Relaxed structures from a DFT study of SiF4 adsorbed on α-cristobalite SiO2(101) with 2.4 OSiMe3 and 2.4 OH per nm²

They can include metastable forms and reference structures, such as a clean host or a free molecule. Learned potentials proposed many of the starting structures, and made any amorphous part.

A slab (C12F4H48O64Si37), relaxed in r2SCAN+rVV10 with the first 40 atoms held:
165
Lattice="12.8567 0 0 -2.0524 12.6918 0 0 0 29" pbc="T T F"
H 7.08 2.814 5
H 3.353 5.987 5
H -0.375 9.16 5
H 8.755 12.333 5
H 1.73 0.184 5.474
H 10.859 3.357 5.474
H 7.132 6.53 5.474
H 3.405 9.703 5.474
O 5.86 1.102 6.332
O 2.133 4.275 6.332
O 11.262 7.448 6.332
O 7.535 10.621 6.332
Si 6.589 2.542 6.355
Si 2.862 5.715 6.355
Si -0.866 8.888 6.355
Si 8.264 12.061 6.355
Si 2.254 0.294 6.843
O 9.267 0.518 6.773
Si 11.383 3.467 6.843
O 5.539 3.691 6.773
Si 7.656 6.64 6.843
O 1.812 6.864 6.773
Si 3.929 9.813 6.843
O 10.941 10.037 6.773
O 0 2.816 6.898
O 9.129 5.989 6.898
O 5.402 9.162 6.898
O 1.675 12.335 6.898
Si 5.232 0.017 7.345
O 2.383 1.84 7.29
Si 1.505 3.19 7.345
O 11.512 5.013 7.29
Si 10.634 6.363 7.345
O 7.785 8.186 7.29
Si 6.907 9.536 7.345
O 4.058 11.358 7.29
O 7.806 2.577 7.414
O 4.078 5.75 7.414
O 0.351 8.923 7.414
O 9.48 12.096 7.414
Si 9.104 1.724 7.831
Si 5.376 4.891 7.849
Si 1.648 8.069 7.841
O 10.411 2.672 7.866
O 6.68 5.845 7.866
O 2.957 9.015 7.866
Si 10.777 11.235 7.855
O -0.773 12.188 7.865
O 5.301 0.632 8.833
O 1.543 3.805 8.844
O 10.678 6.997 8.831
O 6.922 10.14 8.854
O 8.879 1.124 9.305
O 5.176 4.296 9.338
O 1.417 7.497 9.329
O 10.571 10.65 9.347
O 9.511 5.122 10.212
O 2.07 11.438 10.23
Si 4.796 0.215 10.304
O 0.429 1.916 10.264
Si 1.086 3.391 10.338
Si 10.201 6.583 10.316
O 5.806 8.272 10.307
Si 6.474 9.743 10.356
O 11.062 0.578 10.695
O 3.582 6.942 10.719
Si 9.581 1.204 10.75
O 3.694 1.286 10.786
O 7.327 3.76 10.799
Si 5.822 4.339 10.82
Si 2.089 7.547 10.794
O -0.145 10.107 10.802
Si -1.647 10.697 10.835
O -0.02 4.428 10.894
O 9.112 7.641 10.859
O 5.379 10.793 10.929
O 6.032 0.261 11.343
Si 12.53 0.914 11.29
O 9.69 2.723 11.291
Si 8.838 4.097 11.27
O 11.457 6.597 11.328
Si 5.056 7.242 11.307
Si 1.353 10.452 11.304
O 2.336 3.436 11.359
O 5.885 5.858 11.383
O 2.174 9.058 11.382
O 7.724 9.791 11.374
O -1.563 12.217 11.392
O 8.662 0.337 11.743
Si 3.584 2.519 11.829
O 4.925 3.427 11.802
Si -0.138 5.731 11.849
O 1.202 6.636 11.775
O 10.306 9.803 11.828
Si 5.274 12.127 11.838
Si 8.971 8.89 11.883
O 12.461 1.541 12.783
O 8.922 4.683 12.778
O 5.003 7.811 12.826
O 1.391 11.112 12.786
H 12.168 2.451 12.894
H 1.112 12.028 12.896
H 8.418 5.472 12.999
H 4.593 8.668 12.981
O 3.361 1.889 13.283
O -0.332 5.278 13.378
O 8.724 8.342 13.365
O 5.147 11.787 13.412
H 0.101 8.357 13.659
H 8.026 2.314 13.865
H 11.236 8.086 13.943
H 6.338 1.834 14.052
H 6.319 9.795 14.149
H 6.736 6.105 14.249
H 10.205 0.59 14.252
H 7.983 11.532 14.345
C -0.626 7.958 14.373
C 7.333 1.751 14.495
H 0.983 3.284 14.642
H 3.92 4.604 14.599
H 2.229 6.421 14.639
Si 5.803 12.676 14.646
Si -0.22 6.186 14.782
C 7.639 12.473 14.776
Si 3.218 2.248 14.905
Si 8.025 8.137 14.861
H 3.573 10.355 14.861
C 7.456 6.37 15.03
H 3.11 8.643 14.986
H 1.878 9.904 15.024
H 0.854 1.589 15.1
H 5.292 3.598 15.052
H 8.257 5.631 15.051
C 6.543 9.244 15.061
C 4.232 3.775 15.239
C 1.415 2.508 15.277
H -0.57 8.578 15.272
H 5.669 8.641 15.306
C 2.891 9.652 15.34
C 1.524 6.133 15.423
H 7.312 2.235 15.474
H 4.874 0.517 15.604
H 10.438 5.396 15.588
H 1.178 12.571 15.567
C 3.832 0.757 15.822
H 1.809 5.148 15.789
H 7.953 12.499 15.823
H 6.68 9.962 15.87
C 11.458 5.391 15.977
H 6.919 6.282 15.98
H 9.696 9.553 16.003
F 5.114 12.055 15.953
H 11.746 4.349 16.139
H 10.118 7.848 16.184
C 9.287 8.552 16.16
H 1.27 2.801 16.32
H 4.125 4.106 16.276
H 1.631 6.838 16.252
H 3.754 0.894 16.903
H 11.459 5.891 16.948
H 8.808 8.54 17.142
Si 3.05 9.713 17.154
F 4.474 9.254 17.658
F 2.008 8.734 17.836
F 2.773 11.137 17.767
